Relaxed point defects in Hf4CN2 (C2/m)

Each is one defect in a periodic cell, named by the atoms that it adds and removes. Nearby atoms may have rearranged, and its site needn't be the most stable one. Unless it was free, the lattice is the bulk crystal's, which may come from another functional.

Cu in place of one Hf atom (C9CuHf35N18), relaxed in r2SCAN:
63
Lattice="0 -9.6678 0 -8.4696 14.5018 4.9259 -26.3988 29.0035 4.9168" pbc="T T T"
N -3.514 -1.61 1.308
N -3.514 1.61 1.308
N -3.503 4.834 1.297
Hf -5.579 -1.615 2.248
Hf -5.579 1.615 2.248
Hf -11.535 3.222 2.238
Hf -5.574 4.834 2.249
Hf -11.535 6.446 2.238
Hf -11.532 9.668 2.219
Hf -8.86 4.834 2.677
Hf -8.854 8.061 2.679
Hf -8.854 11.275 2.679
N -10.922 4.834 3.62
N -10.92 8.064 3.615
N -16.895 9.668 3.61
N -10.92 11.272 3.615
N -16.867 12.854 3.641
N -16.867 16.15 3.641
Hf -18.804 12.896 4.719
Hf -18.804 16.108 4.719
Hf -12.85 11.284 4.773
Hf -12.862 14.502 4.766
Hf -12.85 17.72 4.773
Hf -18.815 19.336 4.763
Hf -24.795 20.892 4.814
Hf -24.81 24.17 4.788
Hf -24.795 27.447 4.814
C -14.412 9.668 4.904
C -14.434 12.888 4.933
C -20.402 14.502 4.902
C -14.434 16.115 4.933
C -20.401 17.712 4.918
C -20.401 20.96 4.918
C -26.393 22.539 4.944
C -26.393 25.8 4.944
Hf -16.045 14.502 5.03
C -26.398 29.004 4.976
Hf -10.054 6.448 5.062
Hf -10.05 9.668 5.075
Hf -16.012 11.27 5.095
Hf -10.054 12.887 5.062
Hf -22.006 16.111 5.086
Hf -16.012 17.734 5.095
Hf -21.957 19.336 5.057
Hf -22.006 22.56 5.086
N -17.949 14.502 6.195
N -17.947 17.724 6.219
N -23.818 19.336 6.166
N -17.947 20.947 6.219
N -23.943 22.529 6.234
N -23.943 25.81 6.234
Cu -26.699 29.004 7.002
Hf -25.991 25.822 7.197
Hf -25.991 32.185 7.197
Hf -23.313 24.17 7.592
Hf -23.339 27.437 7.611
Hf -29.316 29.004 7.604
Hf -23.339 30.57 7.611
Hf -29.284 32.224 7.594
Hf -29.284 35.451 7.594
N -31.351 32.22 8.56
N -31.351 35.455 8.56
N -31.366 38.671 8.557

Cu in place of one C atom (C8CuHf36N18), relaxed in r2SCAN:
63
Lattice="0 -9.6678 0 -8.4696 14.5018 4.9259 -26.3988 29.0035 4.9168" pbc="T T T"
C 0 -6.413 0
C 0 -3.255 0
Cu 0 0 0
N -3.53 -1.607 1.313
N -3.53 1.607 1.313
N -3.545 4.834 1.297
Hf -5.569 -1.602 2.24
Hf -5.569 1.602 2.24
Hf -11.571 3.23 2.227
Hf -5.604 4.834 2.241
Hf -11.571 6.437 2.227
Hf -11.56 9.668 2.238
Hf -8.903 4.834 2.52
Hf -8.857 8.048 2.678
Hf -8.857 11.288 2.678
N -10.936 8.068 3.614
N -16.906 9.668 3.596
N -10.936 11.268 3.614
N -16.892 12.862 3.64
N -16.892 16.142 3.64
N -10.897 4.834 3.658
Hf -18.858 19.336 4.738
Hf -12.874 11.265 4.768
Hf -12.842 14.502 4.77
Hf -18.831 16.113 4.781
Hf -12.874 17.739 4.768
Hf -24.706 21.078 4.768
Hf -18.831 22.558 4.781
Hf -24.8 24.17 4.761
Hf -24.706 27.261 4.768
C -14.45 9.668 4.918
C -14.443 12.892 4.93
C -14.443 16.111 4.93
C -20.426 17.726 4.912
C -20.426 20.945 4.912
C -20.418 24.17 4.925
Hf -10.163 6.577 5.074
Hf -10.068 9.668 5.082
Hf -16.037 11.279 5.062
Hf -10.163 12.759 5.074
Hf -16.011 14.502 5.104
Hf -21.995 16.099 5.074
Hf -16.037 17.724 5.062
Hf -22.026 19.336 5.073
Hf -21.995 22.572 5.074
N -17.977 17.695 6.203
N -17.977 20.976 6.203
N -23.933 22.569 6.229
N -17.962 24.17 6.247
N -23.933 25.77 6.229
N -23.971 29.004 6.185
Hf -26.012 22.549 7.164
Hf -26.012 25.79 7.164
Hf -25.966 29.004 7.322
Hf -23.309 24.17 7.605
Hf -23.297 27.4 7.616
Hf -29.264 29.004 7.601
Hf -23.297 30.607 7.616
Hf -29.299 32.235 7.603
Hf -29.299 35.439 7.603
N -31.324 29.004 8.545
N -31.338 32.231 8.53
N -31.338 35.444 8.53

Cu in place of one N atom (C9CuHf36N17), relaxed in r2SCAN:
63
Lattice="0 -9.6678 0 -8.4696 14.5018 4.9259 -26.3988 29.0035 4.9168" pbc="T T T"
N -3.5 -4.834 1.278
N -3.51 -1.606 1.286
N -3.51 1.606 1.286
Hf -5.556 -1.589 2.235
Hf -5.556 1.589 2.235
Hf -11.551 3.225 2.246
Hf -11.551 6.443 2.246
Hf -5.541 4.834 2.25
Hf -11.564 9.668 2.252
Hf -8.879 4.834 2.676
Hf -8.868 8.067 2.684
Hf -8.868 11.268 2.684
N -10.908 4.834 3.631
N -10.93 8.049 3.618
N -16.907 9.668 3.631
N -10.93 11.287 3.618
N -16.928 12.872 3.653
N -16.928 16.132 3.653
Hf -12.854 11.275 4.766
Hf -12.857 14.502 4.765
Hf -18.847 16.11 4.785
Hf -12.854 17.728 4.766
Hf -18.826 19.336 4.762
Hf -18.847 22.562 4.785
Hf -24.811 24.17 4.76
C -20.412 17.702 4.925
C -26.332 19.336 4.938
C -20.412 20.969 4.925
C -26.433 22.576 4.944
C -26.433 25.763 4.944
C -14.454 12.897 4.959
Hf -16.053 14.502 5.047
C -14.454 16.107 4.959
Hf -21.904 19.336 4.95
C -14.45 19.336 4.971
C -20.47 24.17 4.963
Hf -10.053 6.432 5.072
Hf -10.066 9.668 5.064
Hf -16.038 11.268 5.103
Hf -10.053 12.904 5.072
Hf -22.028 16.122 5.056
Hf -16.038 17.736 5.103
Hf -22.028 22.549 5.056
N -17.968 17.72 6.228
N -17.968 20.951 6.228
N -23.945 22.613 6.201
N -17.968 24.17 6.219
N -23.945 25.726 6.201
Cu -23.968 29.004 6.204
Hf -25.982 22.549 7.177
Hf -25.982 25.79 7.177
Hf -26.169 29.004 7.245
Hf -23.316 24.17 7.643
Hf -29.258 25.794 7.578
Hf -29.264 29.004 7.609
Hf -29.258 32.213 7.578
Hf -23.286 27.241 7.683
Hf -23.286 30.766 7.683
N -31.344 29.004 8.538
N -31.324 32.2 8.49
N -31.324 35.475 8.49
Hf -33.321 35.547 9.553
Hf -33.321 41.796 9.553
